Relaxed structures from a DFT study of the ligand transfer Cl* + Sn(acac)2 → acac* + SnCl(acac), which hands acac to a top Hf atom (originally bonded to 4 O and 3 Cl) on chlorinated monoclinic HfO2(-111), with 9.2 Cl per nm²

They can include metastable forms and reference structures, such as a clean host or a free molecule. Learned potentials proposed many of the starting structures, and made any amorphous part.

A slab (Cl24Hf36O60), relaxed in r2SCAN+rVV10 with the first 42 atoms held:
120
Lattice="11.8704 0 0 -4.9449 11.0328 0 0 0 32.5" pbc="T T F"
Cl 4.511 2.11 6
Cl -1.092 5.788 6.001
Cl 5.171 9.465 6
Cl -0.351 2.509 6.469
Cl 5.913 6.187 6.468
Cl 0.31 9.863 6.469
Cl 7.944 3.608 6.684
Cl 2.34 7.286 6.684
Cl -3.265 10.963 6.684
Cl 7.888 0.628 6.99
Cl 2.283 4.305 6.99
Cl -3.322 7.982 6.99
O 10.39 0.469 8.192
Hf 9.594 2.335 8.177
O 4.785 4.146 8.191
Hf 3.989 6.012 8.177
O -0.821 7.824 8.192
Hf -1.616 9.69 8.177
Hf 3.752 2.41 8.281
Hf -1.853 6.087 8.281
Hf 4.413 9.765 8.281
O 4.139 0.48 8.472
O -1.466 4.158 8.473
O 4.799 7.835 8.473
Hf 6.124 0.074 8.667
Hf 0.519 3.752 8.666
Hf 6.784 7.429 8.666
O 1.78 2.051 8.759
O 8.045 5.729 8.76
O 2.44 9.406 8.759
Hf 0.452 0.42 8.874
Hf 6.717 4.098 8.874
Hf 1.112 7.775 8.874
O 5.896 2.092 9.122
O 0.29 5.77 9.121
O 6.556 9.447 9.121
O -0.585 2.196 9.509
O 5.681 5.873 9.509
O 0.076 9.551 9.509
O 8.383 2.891 9.671
O 2.777 6.569 9.671
O -2.828 10.246 9.671
O 3.759 2.921 10.388
O -1.845 6.599 10.388
O 4.42 10.276 10.388
O 6.624 0.19 10.748
O 1.019 3.868 10.748
O 7.284 7.545 10.748
O 0.23 0.289 10.985
O 6.495 3.967 10.985
O 0.89 7.644 10.986
Hf 5.438 2.032 11.284
Hf -0.167 5.71 11.284
Hf 6.098 9.387 11.284
O 4.192 0.409 11.452
O -1.413 4.087 11.451
O 4.852 7.764 11.451
Hf -0.273 2.315 11.622
Hf 5.993 5.993 11.622
Hf 0.388 9.67 11.622
Hf 8.528 3.477 11.667
Hf 2.922 7.154 11.667
Hf -2.683 10.832 11.667
O 9.672 1.691 11.827
O 4.067 5.369 11.828
O -1.538 9.047 11.828
Hf 8.43 0.062 11.982
Hf 2.825 3.739 11.982
Hf -2.781 7.417 11.982
O 1.755 1.82 12.296
O 8.02 5.497 12.296
O 2.415 9.175 12.296
O 7.238 1.908 12.517
O 1.633 5.586 12.517
O -3.972 9.263 12.517
O 4.497 2.843 12.884
O -1.108 6.522 12.884
O 5.157 10.199 12.883
O -0.122 2.905 13.642
O 6.143 6.582 13.642
O 0.538 10.26 13.642
O 8.844 3.585 13.751
O 3.239 7.263 13.751
O -2.366 10.94 13.751
O 7.975 0.001 14.146
O 2.37 3.678 14.146
O -3.235 7.356 14.146
Hf 1.547 1.677 14.412
Hf 7.812 5.355 14.412
Hf 2.207 9.032 14.412
O 0.207 0.058 14.508
O 6.473 3.736 14.509
O 0.868 7.413 14.508
Hf 7.731 2.022 14.572
Hf 2.126 5.7 14.572
Hf -3.479 9.377 14.572
O 9.716 1.623 14.808
O 4.111 5.3 14.808
O -1.494 8.978 14.808
Hf 4.499 3.369 14.992
Hf -1.106 7.047 14.992
Hf 5.16 10.724 14.992
O 3.464 1.628 15.111
Hf -1.354 3.443 15.136
O -2.141 5.306 15.112
Hf 4.912 7.121 15.136
O 4.124 8.983 15.112
Hf -0.693 10.798 15.136
Cl 5.984 1.468 16.267
Cl 0.379 5.146 16.267
Cl 6.645 8.823 16.267
Cl 0.312 2.167 16.606
Cl 6.577 5.844 16.606
Cl 0.973 9.523 16.606
Cl 8.591 3.26 16.81
Cl 2.986 6.937 16.811
Cl -2.619 10.615 16.81
Cl 3.777 3.666 17.285
Cl -1.829 7.342 17.285
Cl 4.437 11.02 17.285

A molecule (C10H14O4Sn), relaxed in r2SCAN+rVV10:
29
C10H14O4Sn
Sn -1.086 -1.145 -2.026
O -2.576 -1.284 -0.327
C -2.334 -1.048 0.892
C -3.52 -0.691 1.743
C -1.06 -1.116 1.484
C 0.101 -1.517 0.826
C 1.371 -1.704 1.602
O 0.205 -1.765 -0.426
H -3.27 -0.589 2.797
H -4.293 -1.452 1.619
H -3.939 0.248 1.376
H -0.987 -0.922 2.544
H 1.727 -2.726 1.463
H 1.246 -1.503 2.664
H 2.135 -1.04 1.191
O 0.951 -0.426 -2.705
C 1.698 0.38 -2.08
C 3.162 0.317 -2.412
C 1.249 1.318 -1.132
C -0.087 1.534 -0.801
C -0.454 2.668 0.111
O -1.083 0.844 -1.214
H 3.545 -0.66 -2.105
H 3.741 1.099 -1.926
H 3.288 0.38 -3.493
H 1.984 1.973 -0.685
H 0.408 3.257 0.415
H -0.947 2.26 0.997
H -1.179 3.31 -0.392

A slab (C10Cl24H14Hf36O64Sn), relaxed in r2SCAN+rVV10 with the first 42 atoms held:
149
Lattice="11.8704 0 0 -4.9449 11.0328 0 0 0 32.5" pbc="T T F"
Cl 4.511 2.11 6
Cl -1.092 5.788 6.001
Cl 5.171 9.465 6
Cl -0.351 2.509 6.469
Cl 5.913 6.187 6.468
Cl 0.31 9.863 6.469
Cl 7.944 3.608 6.684
Cl 2.34 7.286 6.684
Cl -3.265 10.963 6.684
Cl 7.888 0.628 6.99
Cl 2.283 4.305 6.99
Cl -3.322 7.982 6.99
O 10.39 0.469 8.192
Hf 9.594 2.335 8.177
O 4.785 4.146 8.191
Hf 3.989 6.012 8.177
O -0.821 7.824 8.192
Hf -1.616 9.69 8.177
Hf 3.752 2.41 8.281
Hf -1.853 6.087 8.281
Hf 4.413 9.765 8.281
O 4.139 0.48 8.472
O -1.466 4.158 8.473
O 4.799 7.835 8.473
Hf 6.124 0.074 8.667
Hf 0.519 3.752 8.666
Hf 6.784 7.429 8.666
O 1.78 2.051 8.759
O 8.045 5.729 8.76
O 2.44 9.406 8.759
Hf 0.452 0.42 8.874
Hf 6.717 4.098 8.874
Hf 1.112 7.775 8.874
O 5.896 2.092 9.122
O 0.29 5.77 9.121
O 6.556 9.447 9.121
O -0.585 2.196 9.509
O 5.681 5.873 9.509
O 0.076 9.551 9.509
O 8.383 2.891 9.671
O 2.777 6.569 9.671
O -2.828 10.246 9.671
O 3.76 2.921 10.388
O -1.846 6.6 10.388
O 4.421 10.277 10.389
O 6.624 0.19 10.748
O 1.019 3.867 10.747
O 7.284 7.546 10.747
O 0.229 0.288 10.985
O 6.495 3.966 10.986
O 0.889 7.645 10.985
Hf 5.438 2.032 11.284
Hf -0.167 5.71 11.283
Hf 6.1 9.386 11.284
O 4.852 7.765 11.448
O 4.192 0.409 11.452
O -1.414 4.086 11.45
Hf -0.273 2.315 11.622
Hf 5.991 5.994 11.624
Hf 0.387 9.671 11.623
Hf 8.527 3.476 11.667
Hf 2.923 7.156 11.666
Hf -2.683 10.831 11.668
O 9.673 1.69 11.829
O 4.067 5.369 11.828
O -1.538 9.046 11.829
Hf 8.428 0.061 11.981
Hf 2.824 3.74 11.98
Hf -2.781 7.417 11.982
O 1.755 1.819 12.295
O 8.018 5.498 12.295
O 2.414 9.176 12.294
O 7.24 1.908 12.516
O 1.635 5.588 12.512
O -3.972 9.264 12.519
O 4.497 2.842 12.883
O -1.11 6.518 12.881
O 5.155 10.192 12.887
O -0.122 2.905 13.642
O 6.14 6.588 13.643
O 0.536 10.259 13.644
O 3.244 7.269 13.749
O 8.846 3.587 13.75
O -2.367 10.942 13.752
O 7.976 0 14.145
O 2.371 3.678 14.143
O -3.235 7.356 14.148
Hf 1.548 1.678 14.41
Hf 7.812 5.357 14.409
Hf 2.207 9.032 14.411
O 0.207 0.059 14.508
O 6.474 3.732 14.503
O 0.867 7.414 14.502
Hf 7.733 2.022 14.572
Hf 2.129 5.701 14.567
Hf -3.482 9.377 14.577
O 9.718 1.621 14.803
O 4.115 5.299 14.801
O -1.495 8.978 14.807
Hf 4.501 3.37 14.99
Hf -1.104 7.047 14.989
Hf 5.161 10.722 14.987
O 3.463 1.63 15.117
Hf -1.356 3.445 15.134
O -2.146 5.309 15.119
Hf 4.911 7.124 15.145
O 4.115 8.986 15.139
Hf -0.696 10.799 15.139
Cl 5.985 1.47 16.269
Cl 0.379 5.133 16.253
Cl 6.646 8.823 16.276
Cl 0.313 2.163 16.607
Cl 6.568 5.83 16.594
Cl 0.981 9.525 16.608
Cl 8.591 3.263 16.811
Cl 2.96 6.909 16.788
Cl -2.615 10.606 16.816
Cl 9.392 0.024 17.284
Cl 3.78 3.667 17.29
Cl -1.768 7.352 17.293
H 3.332 9.056 18.709
H 11.498 0.443 19.127
O 5.403 7.676 19.219
H 1.274 0.58 19.727
C 3.273 8.567 19.68
Sn 7.311 6.858 19.845
C 4.256 7.437 19.752
O 7.676 9.102 19.796
H 2.253 8.245 19.883
C 0.249 0.355 20.023
O 5.938 5.089 20.231
H 4.256 3.063 20.297
C 3.882 6.25 20.375
H 3.565 9.316 20.423
C 4.708 5.121 20.521
C 7.094 9.968 20.509
H 2.86 6.174 20.719
H -0.096 1.076 20.761
C 4.119 3.843 21.048
H 3.061 3.933 21.285
C 6.395 9.693 21.701
O 6.719 7.331 21.844
H 4.673 3.535 21.937
H 5.956 10.532 22.222
C 6.278 8.444 22.306
H 4.722 7.661 23.514
C 5.583 8.324 23.63
H 5.253 9.285 24.02
H 6.255 7.848 24.347

A slab (C10Cl24H14Hf36O64Sn), relaxed in r2SCAN+rVV10 with the first 42 atoms held:
149
Lattice="11.8704 0 0 -4.9449 11.0328 0 0 0 32.5" pbc="T T F"
Cl 4.511 2.11 6
Cl -1.092 5.788 6.001
Cl 5.171 9.465 6
Cl -0.351 2.509 6.469
Cl 5.913 6.187 6.468
Cl 0.31 9.863 6.469
Cl 7.944 3.608 6.684
Cl 2.34 7.286 6.684
Cl -3.265 10.963 6.684
Cl 7.888 0.628 6.99
Cl 2.283 4.305 6.99
Cl -3.322 7.982 6.99
O 10.39 0.469 8.192
Hf 9.594 2.335 8.177
O 4.785 4.146 8.191
Hf 3.989 6.012 8.177
O -0.821 7.824 8.192
Hf -1.616 9.69 8.177
Hf 3.752 2.41 8.281
Hf -1.853 6.087 8.281
Hf 4.413 9.765 8.281
O 4.139 0.48 8.472
O -1.466 4.158 8.473
O 4.799 7.835 8.473
Hf 6.124 0.074 8.667
Hf 0.519 3.752 8.666
Hf 6.784 7.429 8.666
O 1.78 2.051 8.759
O 8.045 5.729 8.76
O 2.44 9.406 8.759
Hf 0.452 0.42 8.874
Hf 6.717 4.098 8.874
Hf 1.112 7.775 8.874
O 5.896 2.092 9.122
O 0.29 5.77 9.121
O 6.556 9.447 9.121
O -0.585 2.196 9.509
O 5.681 5.873 9.509
O 0.076 9.551 9.509
O 8.383 2.891 9.671
O 2.777 6.569 9.671
O -2.828 10.246 9.671
O 3.76 2.921 10.388
O -1.846 6.599 10.388
O 4.42 10.277 10.389
O 6.624 0.19 10.748
O 1.019 3.868 10.747
O 7.284 7.546 10.747
O 0.229 0.289 10.986
O 6.495 3.966 10.986
O 0.889 7.644 10.985
Hf 5.438 2.033 11.284
Hf -0.166 5.71 11.283
Hf 6.099 9.387 11.284
O 4.852 7.765 11.45
O 4.192 0.409 11.452
O -1.414 4.087 11.451
Hf -0.273 2.316 11.623
Hf 5.992 5.993 11.623
Hf 0.387 9.67 11.622
Hf 8.527 3.477 11.668
Hf 2.923 7.155 11.667
Hf -2.683 10.832 11.667
O 9.672 1.691 11.83
O 4.067 5.369 11.828
O -1.538 9.047 11.827
Hf 8.428 0.062 11.981
Hf 2.825 3.74 11.982
Hf -2.782 7.417 11.981
O 1.755 1.821 12.295
O 8.02 5.497 12.296
O 2.416 9.175 12.295
O 7.238 1.908 12.518
O 1.634 5.586 12.516
O -3.973 9.264 12.517
O 4.497 2.845 12.884
O -1.109 6.521 12.881
O 5.157 10.197 12.886
O -0.124 2.905 13.643
O 6.141 6.584 13.641
O 0.541 10.26 13.641
O 3.241 7.264 13.75
O -2.367 10.942 13.749
O 8.845 3.584 13.752
O 7.977 0.001 14.144
O 2.37 3.679 14.146
O -3.236 7.356 14.145
Hf 1.548 1.678 14.41
Hf 7.811 5.356 14.412
Hf 2.208 9.031 14.411
O 0.208 0.061 14.507
O 6.474 3.734 14.509
O 0.868 7.414 14.505
Hf 7.733 2.022 14.574
Hf 2.128 5.701 14.572
Hf -3.481 9.377 14.573
O 9.718 1.621 14.815
O 4.113 5.301 14.807
O -1.493 8.978 14.798
Hf 4.501 3.37 14.994
Hf -1.105 7.048 14.984
Hf 5.16 10.721 14.986
O 3.465 1.629 15.11
Hf -1.355 3.445 15.137
O -2.142 5.308 15.113
Hf 4.914 7.122 15.141
O 4.12 8.984 15.12
Hf -0.693 10.799 15.132
Cl 5.985 1.466 16.268
Cl 0.378 5.145 16.265
Cl 6.642 8.833 16.27
Cl 0.314 2.166 16.609
Cl 6.577 5.85 16.6
Cl 0.971 9.52 16.61
Cl 8.59 3.266 16.812
Cl 2.979 6.929 16.804
Cl -2.609 10.612 16.804
Cl 3.78 3.663 17.288
Cl -1.815 7.356 17.278
Cl 4.409 11.024 17.284
H -4.935 11.009 18.682
H 3.627 8.881 19.185
O 7.529 8.66 19.387
C -4.411 10.989 19.638
H 1.197 0.816 19.725
C -3.692 9.684 19.806
O 5.442 7.025 19.925
H 2.889 7.441 19.876
Sn 7.691 6.608 20.009
C 3.486 8.323 20.115
H 0.383 8.362 20.153
H 11.636 0.02 20.415
C -2.426 9.664 20.384
O -2.096 7.322 20.523
C 4.831 7.886 20.621
C -1.668 8.504 20.632
H -1.971 10.619 20.608
H 2.951 8.95 20.826
C -0.223 8.649 21.018
H 0.038 9.667 21.302
H 0.018 7.955 21.823
C 5.313 8.442 21.823
O 7.395 7.294 22.012
H 4.673 9.151 22.331
C 6.502 8.097 22.46
H -4.105 9.221 23.742
C 6.819 8.68 23.806
H 6.039 9.348 24.167
H 6.964 7.869 24.521

A slab (C10Cl24H14Hf36O64Sn), relaxed in r2SCAN+rVV10 with the first 42 atoms held:
149
Lattice="11.8704 0 0 -4.9449 11.0328 0 0 0 32.5" pbc="T T F"
Cl 4.511 2.11 6
Cl -1.092 5.788 6.001
Cl 5.171 9.465 6
Cl -0.351 2.509 6.469
Cl 5.913 6.187 6.468
Cl 0.31 9.863 6.469
Cl 7.944 3.608 6.684
Cl 2.34 7.286 6.684
Cl -3.265 10.963 6.684
Cl 7.888 0.628 6.99
Cl 2.283 4.305 6.99
Cl -3.322 7.982 6.99
O 10.39 0.469 8.192
Hf 9.594 2.335 8.177
O 4.785 4.146 8.191
Hf 3.989 6.012 8.177
O -0.821 7.824 8.192
Hf -1.616 9.69 8.177
Hf 3.752 2.41 8.281
Hf -1.853 6.087 8.281
Hf 4.413 9.765 8.281
O 4.139 0.48 8.472
O -1.466 4.158 8.473
O 4.799 7.835 8.473
Hf 6.124 0.074 8.667
Hf 0.519 3.752 8.666
Hf 6.784 7.429 8.666
O 1.78 2.051 8.759
O 8.045 5.729 8.76
O 2.44 9.406 8.759
Hf 0.452 0.42 8.874
Hf 6.717 4.098 8.874
Hf 1.112 7.775 8.874
O 5.896 2.092 9.122
O 0.29 5.77 9.121
O 6.556 9.447 9.121
O -0.585 2.196 9.509
O 5.681 5.873 9.509
O 0.076 9.551 9.509
O 8.383 2.891 9.671
O 2.777 6.569 9.671
O -2.828 10.246 9.671
O 3.76 2.921 10.388
O -1.846 6.599 10.388
O 4.42 10.276 10.388
O 6.624 0.19 10.747
O 1.019 3.867 10.747
O 7.284 7.546 10.747
O 0.229 0.288 10.986
O 6.495 3.967 10.986
O 0.889 7.644 10.985
Hf 5.438 2.032 11.284
Hf -0.167 5.71 11.283
Hf 6.099 9.386 11.283
O 4.852 7.764 11.449
O 4.192 0.409 11.452
O -1.413 4.087 11.451
Hf -0.272 2.315 11.622
Hf 5.992 5.994 11.624
Hf 0.387 9.67 11.622
Hf 8.527 3.477 11.667
Hf 2.923 7.154 11.667
Hf -2.683 10.831 11.668
O 9.673 1.691 11.826
O 4.067 5.369 11.829
O -1.538 9.047 11.828
Hf 8.428 0.063 11.979
Hf 2.824 3.739 11.981
Hf -2.781 7.417 11.982
O 1.756 1.819 12.295
O 8.019 5.498 12.295
O 2.415 9.174 12.294
O 7.239 1.908 12.517
O 1.634 5.586 12.515
O -3.973 9.263 12.519
O 4.497 2.843 12.883
O -1.109 6.521 12.881
O 5.155 10.194 12.884
O -0.118 2.908 13.64
O 6.14 6.586 13.644
O 0.537 10.259 13.643
O 8.844 3.587 13.749
O 3.243 7.265 13.752
O -2.368 10.939 13.752
O 7.975 -0.001 14.141
O 2.373 3.678 14.145
O -3.237 7.356 14.149
Hf 1.548 1.677 14.411
Hf 7.813 5.355 14.411
Hf 2.209 9.032 14.409
O 0.208 0.058 14.507
O 6.474 3.732 14.506
O 0.87 7.413 14.508
Hf 7.734 2.02 14.573
Hf 2.129 5.699 14.57
Hf -3.482 9.376 14.577
O 9.722 1.624 14.79
O 4.114 5.299 14.808
O -1.495 8.978 14.805
Hf 4.501 3.368 14.991
Hf -1.104 7.048 14.991
Hf 5.159 10.723 14.983
O 3.464 1.627 15.113
Hf -1.354 3.444 15.131
O -2.14 5.308 15.111
Hf 4.914 7.121 15.145
O 4.119 8.983 15.13
Hf -0.694 10.797 15.136
Cl 5.985 1.467 16.267
Cl 0.381 5.136 16.261
Cl 6.641 8.834 16.284
Cl 0.307 2.158 16.609
Cl 6.575 5.839 16.597
Cl 0.979 9.521 16.607
Cl 8.592 3.268 16.805
Cl 2.98 6.911 16.808
Cl -2.615 10.607 16.815
Cl 9.344 0.034 17.256
Cl 3.782 3.657 17.29
Cl -1.798 7.351 17.285
H 3.275 8.801 18.782
O 5.601 7.671 19.301
H 1.929 0.29 19.714
C 5.168 8.794 19.756
O -3.779 8.86 19.846
C 3.676 8.933 19.787
Sn 7.435 6.686 19.918
H 3.164 4.935 20.048
C 7.373 9.857 20.148
C 5.968 9.848 20.191
H 3.358 9.901 20.17
H 3.266 8.135 20.411
C 1.181 0.093 20.484
O 5.806 5.205 20.464
H 5.466 10.755 20.498
H 0.517 0.95 20.582
H 3.857 3.579 20.912
C 3.592 4.633 21.008
C 4.835 5.444 21.236
H -3.223 10.98 21.422
H 2.848 4.764 21.792
O 7.033 7.306 21.932
C 4.852 6.402 22.269
C 5.936 7.216 22.59
H 3.976 6.476 22.898
H 5.983 9.137 23.485
C 5.871 8.098 23.802
H 4.942 7.982 24.355
H 6.716 7.871 24.455

A slab (C5Cl23H7Hf36O62), relaxed in r2SCAN+rVV10 with the first 42 atoms held:
133
Lattice="11.8704 0 0 -4.9449 11.0328 0 0 0 32.5" pbc="T T F"
Cl 4.511 2.11 6
Cl -1.092 5.788 6.001
Cl 5.171 9.465 6
Cl -0.351 2.509 6.469
Cl 5.913 6.187 6.468
Cl 0.31 9.863 6.469
Cl 7.944 3.608 6.684
Cl 2.34 7.286 6.684
Cl -3.265 10.963 6.684
Cl 7.888 0.628 6.99
Cl 2.283 4.305 6.99
Cl -3.322 7.982 6.99
O 10.39 0.469 8.192
Hf 9.594 2.335 8.177
O 4.785 4.146 8.191
Hf 3.989 6.012 8.177
O -0.821 7.824 8.192
Hf -1.616 9.69 8.177
Hf 3.752 2.41 8.281
Hf -1.853 6.087 8.281
Hf 4.413 9.765 8.281
O 4.139 0.48 8.472
O -1.466 4.158 8.473
O 4.799 7.835 8.473
Hf 6.124 0.074 8.667
Hf 0.519 3.752 8.666
Hf 6.784 7.429 8.666
O 1.78 2.051 8.759
O 8.045 5.729 8.76
O 2.44 9.406 8.759
Hf 0.452 0.42 8.874
Hf 6.717 4.098 8.874
Hf 1.112 7.775 8.874
O 5.896 2.092 9.122
O 0.29 5.77 9.121
O 6.556 9.447 9.121
O -0.585 2.196 9.509
O 5.681 5.873 9.509
O 0.076 9.551 9.509
O 8.383 2.891 9.671
O 2.777 6.569 9.671
O -2.828 10.246 9.671
O 3.763 2.924 10.384
O -1.841 6.603 10.369
O 4.423 10.275 10.394
O 6.635 0.189 10.746
O 1.013 3.862 10.74
O 7.277 7.549 10.753
O 0.229 0.296 10.979
O 6.491 3.967 10.992
O 0.89 7.649 10.986
Hf 5.445 2.038 11.283
Hf -0.162 5.703 11.269
Hf 6.104 9.389 11.277
O 4.203 0.412 11.429
O -1.42 4.083 11.44
O 4.855 7.768 11.463
Hf -0.279 2.313 11.62
Hf 0.394 9.67 11.628
Hf -2.669 10.854 11.643
Hf 8.523 3.478 11.661
Hf 5.978 6.013 11.678
Hf 2.924 7.162 11.68
O 9.667 1.687 11.837
O -1.531 9.052 11.84
O 4.065 5.369 11.854
Hf -2.776 7.415 11.95
Hf 8.429 0.051 11.987
Hf 2.825 3.74 11.967
O 1.754 1.832 12.283
O 8.008 5.504 12.281
O 2.424 9.175 12.3
O 7.236 1.897 12.518
O 1.628 5.585 12.478
O -3.954 9.288 12.472
O 4.5 2.842 12.888
O -1.126 6.485 12.859
O 5.17 10.193 12.894
O -0.133 2.893 13.644
O 0.55 10.279 13.64
O 8.839 3.566 13.75
O 6.094 6.556 13.743
O -2.315 10.988 13.725
O 3.238 7.257 13.768
O 2.39 3.695 14.126
O -3.204 7.373 14.097
O 3.041 11.015 14.162
Hf 1.558 1.695 14.399
Hf 7.779 5.375 14.391
O 0.812 7.432 14.42
Hf 2.207 9.008 14.419
O 0.232 0.084 14.455
O 6.468 3.73 14.516
Hf 2.103 5.718 14.529
Hf -3.426 9.405 14.481
Hf 7.723 2.01 14.551
O -1.471 8.995 14.825
O 9.695 1.583 14.88
Hf 4.493 3.397 15.001
O 4.074 5.324 14.971
Hf -1.133 7.043 14.953
Hf 5.196 10.689 14.975
Hf -1.386 3.439 15.122
O -2.191 5.304 15.132
Hf -0.68 10.828 15.136
O 3.459 1.662 15.156
O 4.12 8.978 15.159
Hf 4.882 7.118 15.428
Cl 0.323 5.059 16.167
Cl 6.831 8.833 16.151
Cl 6.003 1.483 16.271
Cl 0.31 2.126 16.606
Cl 6.805 5.799 16.63
Cl 0.982 9.575 16.61
Cl 2.562 6.933 16.702
Cl -2.566 10.636 16.828
Cl 8.642 3.177 16.871
O 4.866 10.777 17.027
Cl -1.675 7.334 17.307
Cl 3.902 3.667 17.371
O 4.921 7.708 17.456
C 4.898 10.651 18.308
C 5.01 8.112 18.644
H 10.419 1.635 18.693
H 8.725 1.293 18.962
C 5.003 9.465 19.037
C 9.732 0.889 19.091
H 4.31 6.321 19.537
H 6.05 6.498 19.531
C 5.115 7.044 19.688
H 5.053 9.611 20.107
H 9.918 0.737 20.151
H 5.089 7.435 20.701

A molecule (C5ClH7O2Sn), relaxed in r2SCAN+rVV10:
16
C5ClH7O2Sn
Cl 0.053 -2.251 -2.578
Sn -0.657 -2.85 -0.353
O -1.752 -1.026 -0.171
C -1.256 0.152 -0.11
C -2.236 1.257 -0.352
C 0.079 0.458 0.164
C 1.085 -0.46 0.474
C 2.456 0.03 0.82
O 0.949 -1.732 0.5
H -1.804 2.242 -0.196
H -3.1 1.122 0.3
H -2.599 1.178 -1.38
H 0.348 1.504 0.182
H 2.778 -0.426 1.757
H 2.507 1.113 0.898
H 3.149 -0.31 0.047

A slab (C10Cl24H14Hf36O64Sn), relaxed in r2SCAN+rVV10 with the first 42 atoms held:
149
Lattice="11.8704 0 0 -4.9449 11.0328 0 0 0 32.5" pbc="T T F"
Cl 4.511 2.11 6
Cl -1.092 5.788 6.001
Cl 5.171 9.465 6
Cl -0.351 2.509 6.469
Cl 5.913 6.187 6.468
Cl 0.31 9.863 6.469
Cl 7.944 3.608 6.684
Cl 2.34 7.286 6.684
Cl -3.265 10.963 6.684
Cl 7.888 0.628 6.99
Cl 2.283 4.305 6.99
Cl -3.322 7.982 6.99
O 10.39 0.469 8.192
Hf 9.594 2.335 8.177
O 4.785 4.146 8.191
Hf 3.989 6.012 8.177
O -0.821 7.824 8.192
Hf -1.616 9.69 8.177
Hf 3.752 2.41 8.281
Hf -1.853 6.087 8.281
Hf 4.413 9.765 8.281
O 4.139 0.48 8.472
O -1.466 4.158 8.473
O 4.799 7.835 8.473
Hf 6.124 0.074 8.667
Hf 0.519 3.752 8.666
Hf 6.784 7.429 8.666
O 1.78 2.051 8.759
O 8.045 5.729 8.76
O 2.44 9.406 8.759
Hf 0.452 0.42 8.874
Hf 6.717 4.098 8.874
Hf 1.112 7.775 8.874
O 5.896 2.092 9.122
O 0.29 5.77 9.121
O 6.556 9.447 9.121
O -0.585 2.196 9.509
O 5.681 5.873 9.509
O 0.076 9.551 9.509
O 8.383 2.891 9.671
O 2.777 6.569 9.671
O -2.828 10.246 9.671
O 3.759 2.92 10.387
O -1.845 6.599 10.388
O 4.419 10.277 10.39
O 6.624 0.19 10.748
O 1.019 3.868 10.747
O 7.284 7.546 10.746
O 0.229 0.288 10.986
O 6.495 3.965 10.985
O 0.89 7.645 10.986
Hf 5.439 2.032 11.282
Hf -0.166 5.71 11.284
Hf 6.097 9.388 11.284
O 4.192 0.409 11.454
O -1.413 4.087 11.453
O 4.852 7.765 11.45
Hf -0.273 2.315 11.623
Hf 5.993 5.993 11.621
Hf 0.388 9.67 11.623
Hf 8.527 3.475 11.668
Hf 2.922 7.155 11.668
Hf -2.683 10.831 11.668
O 9.673 1.69 11.827
O 4.067 5.369 11.826
O -1.538 9.046 11.829
Hf 8.428 0.062 11.984
Hf 2.822 3.741 11.978
Hf -2.782 7.417 11.98
O 1.755 1.818 12.295
O 8.022 5.497 12.291
O 2.415 9.175 12.297
O 7.238 1.906 12.519
O 1.633 5.588 12.518
O -3.973 9.262 12.518
O 4.497 2.846 12.879
O -1.106 6.523 12.883
O 5.156 10.198 12.886
O -0.123 2.901 13.643
O 6.147 6.589 13.637
O 0.538 10.257 13.645
O 8.846 3.582 13.75
O 3.241 7.264 13.752
O -2.369 10.936 13.751
O 2.369 3.679 14.138
O -3.231 7.356 14.143
O 7.974 -0.001 14.151
Hf 1.546 1.677 14.411
Hf 7.816 5.354 14.408
Hf 2.211 9.031 14.414
O 0.208 0.055 14.512
O 6.476 3.735 14.501
O 0.871 7.412 14.512
Hf 7.731 2.022 14.579
Hf 2.132 5.697 14.577
Hf -3.478 9.375 14.573
O 9.718 1.619 14.805
O 4.119 5.301 14.794
O -1.493 8.978 14.815
Hf 4.5 3.367 14.977
Hf -1.103 7.045 14.985
Hf 5.161 10.723 14.992
O 3.467 1.625 15.097
Hf -1.355 3.441 15.139
O -2.138 5.306 15.111
Hf 4.918 7.117 15.135
O 4.128 8.981 15.12
Hf -0.691 10.798 15.138
Cl 5.973 1.488 16.28
Cl 0.378 5.146 16.27
Cl 6.65 8.823 16.277
Cl 0.31 2.166 16.608
Cl 6.592 5.841 16.59
Cl 0.983 9.532 16.61
Cl 8.59 3.259 16.809
Cl 2.988 6.929 16.81
Cl -2.614 10.621 16.817
Cl 3.689 3.675 17.242
Cl -1.83 7.346 17.282
Cl 4.427 11.03 17.286
H 4.725 8.373 18.707
O 5.404 5.986 19.438
C 6.057 7.051 19.73
C 5.248 8.312 19.663
H 5.848 9.209 19.801
Sn 5.861 3.937 19.93
O 7.956 4.827 19.87
H -1.502 5.699 19.871
C 8.281 6.019 20.139
C 7.4 7.117 20.092
H 1.704 5.921 20.152
H 7.806 8.094 20.315
H 4.475 8.27 20.435
O 3.693 4.141 20.523
C -2.16 6.241 20.549
H -1.884 7.294 20.567
H 1.19 4.476 21.008
C 1.786 5.385 21.103
C 3.231 5.021 21.304
H -2.024 5.814 21.547
H 1.388 6.013 21.898
O 6.085 4.617 21.958
C 3.97 5.657 22.319
C 5.304 5.389 22.619
H 3.45 6.363 22.952
H 6.782 6.645 23.48
C 5.941 6.034 23.816
H 5.245 6.652 24.379
H 6.35 5.258 24.465
